Relaxed structures: P-3m1 SnSe2(0001) on I41/amd BaCu2O2(112)

4 cells of SnSe2(0001) on 1 of BaCu2O2(112), with [1-100] along [11-1]; the film is strained by +5.0% and −3.2% in the plane and −0.5% along its normal. The learned potential PET-MAD placed the film on the substrate, for up to three pairs of terminations. DFT then relaxed up to 6 Å on each side of the interface, with the rest of the substrate held and the rest of the film rigid, and the same atoms of each slab alone.

The interface (12 Ba, 24 Cu, 24 O, 32 Se and 16 Sn atoms), relaxed in r2SCAN+rVV10:
108
Lattice="6.4295 0 0 0 8.0507 0 0 0 56" pbc="T T F"
Cu 0.6 4.772 7.197
O 2.097 3.774 7.256
O 5.758 6.007 7.338
Ba 3.591 5.542 8.355
Ba 0.251 7.869 8.623
Cu 1.831 2.728 8.673
Cu 6.06 3.548 8.926
O 1.629 1.827 10.242
O 4.72 7.975 10.233
Cu 3.141 0.823 10.258
O 4.842 3.99 10.267
O 1.451 6.064 10.312
Cu 6.22 5.235 10.643
Cu 4.451 6.958 11.74
Ba 5.963 1.958 11.789
Ba 2.744 4.033 11.757
Cu 1.253 7.082 11.799
O 0.904 0 13.3
O 4.119 6.038 13.3
Cu 2.431 1.006 13.365
O 3.958 2.013 13.43
O 0.743 4.025 13.43
Cu 5.646 5.032 13.365
Ba 5.298 0 14.934
Cu 0.476 3.019 14.934
Cu 3.691 3.019 14.934
Ba 2.084 6.038 14.934
O 0.21 2.013 16.439
O 3.425 4.025 16.439
Cu 1.737 1.006 16.503
Cu 4.951 5.032 16.503
O 3.263 0 16.568
O 0.048 6.038 16.568
Ba 4.604 2.013 18.073
Ba 1.389 4.025 18.073
Cu 2.997 7.044 18.073
Cu 6.211 7.044 18.073
O 5.945 0 19.577
Cu 1.042 1.006 19.642
Cu 4.257 5.032 19.642
O 2.73 6.038 19.577
O 2.569 2.013 19.707
O 5.783 4.025 19.707
Cu 2.171 2.953 21.223
Cu 5.6 3.013 21.206
Ba 0.739 6.094 21.213
Ba 3.925 0.099 21.272
Cu 3.615 4.805 22.553
O 5.343 2.005 22.693
O 1.964 4.039 22.678
Cu 0.502 0.999 22.779
O 5.24 5.547 22.79
O 1.893 7.816 22.863
Cu 4.671 6.715 24.034
Ba 0.142 3.993 24.43
Ba 3.339 2.31 24.455
O 1.022 1.592 24.829
Cu 1.988 7.675 24.789
O 4.161 0.011 25.06
Cu 5.921 0.611 25.122
Se 5.303 1.868 27.238
Se 2.073 3.794 27.248
Se 5.282 5.705 27.216
Se 2.044 7.634 27.154
Sn 3.119 1.774 28.847
Sn 3.12 5.733 28.832
Sn 6.338 7.732 28.778
Sn 6.315 3.795 28.939
Se 4.16 7.772 30.323
Se 0.937 1.681 30.365
Se 0.944 5.795 30.415
Se 4.107 3.766 30.459
Se 5.081 1.735 33.417
Se 1.867 3.748 33.417
Se 5.081 5.76 33.417
Se 1.867 7.773 33.417
Sn 2.938 1.735 34.983
Sn 6.153 3.748 34.983
Sn 2.938 5.76 34.983
Sn 6.153 7.773 34.983
Se 0.795 1.735 36.55
Se 4.01 3.748 36.55
Se 0.795 5.76 36.55
Se 4.01 7.773 36.55
Se 5.081 1.735 39.603
Se 1.867 3.748 39.603
Se 5.081 5.76 39.603
Se 1.867 7.773 39.603
Sn 2.938 1.735 41.169
Sn 6.153 3.748 41.169
Sn 2.938 5.76 41.169
Sn 6.153 7.773 41.169
Se 0.795 1.735 42.736
Se 4.01 3.748 42.736
Se 0.795 5.76 42.736
Se 4.01 7.773 42.736
Se 5.029 1.742 45.74
Se 1.814 3.754 45.74
Se 5.029 5.767 45.74
Se 1.814 7.779 45.74
Sn 2.889 1.744 47.305
Sn 6.104 3.757 47.305
Sn 2.889 5.77 47.305
Sn 6.104 7.783 47.305
Se 0.745 1.744 48.863
Se 3.96 3.756 48.863
Se 0.745 5.769 48.863
Se 3.96 7.782 48.863

The strained slab of P-3m1 SnSe2(0001) alone (32 Se and 16 Sn atoms), relaxed in r2SCAN+rVV10:
48
Lattice="6.4295 0 0 0 8.0507 0 0 0 35.84" pbc="T T F"
Se 5.258 1.761 7.121
Se 2.043 3.773 7.121
Se 5.258 5.786 7.121
Se 2.043 7.799 7.121
Sn 3.102 1.761 8.683
Sn 6.317 3.773 8.683
Sn 3.102 5.786 8.682
Sn 6.317 7.799 8.683
Se 0.943 1.761 10.246
Se 4.157 3.774 10.246
Se 0.943 5.786 10.246
Se 4.157 7.798 10.246
Se 5.177 1.76 13.259
Se 1.962 3.773 13.259
Se 5.177 5.786 13.259
Se 1.962 7.798 13.259
Sn 3.034 1.76 14.826
Sn 6.249 3.773 14.826
Sn 3.034 5.786 14.826
Sn 6.249 7.798 14.826
Se 0.891 1.76 16.393
Se 4.106 3.773 16.393
Se 0.891 5.786 16.393
Se 4.106 7.798 16.393
Se 5.177 1.76 19.445
Se 1.962 3.773 19.445
Se 5.177 5.786 19.445
Se 1.962 7.798 19.445
Sn 3.034 1.76 21.012
Sn 6.249 3.773 21.012
Sn 3.034 5.786 21.012
Sn 6.249 7.798 21.012
Se 0.891 1.76 22.579
Se 4.106 3.773 22.579
Se 0.891 5.786 22.579
Se 4.106 7.798 22.579
Se 5.125 1.767 25.582
Se 1.91 3.78 25.582
Se 5.125 5.792 25.582
Se 1.91 7.805 25.582
Sn 2.985 1.77 27.147
Sn 6.2 3.783 27.147
Sn 2.985 5.795 27.147
Sn 6.2 7.808 27.147
Se 0.841 1.769 28.705
Se 4.056 3.782 28.705
Se 0.841 5.794 28.705
Se 4.056 7.807 28.705
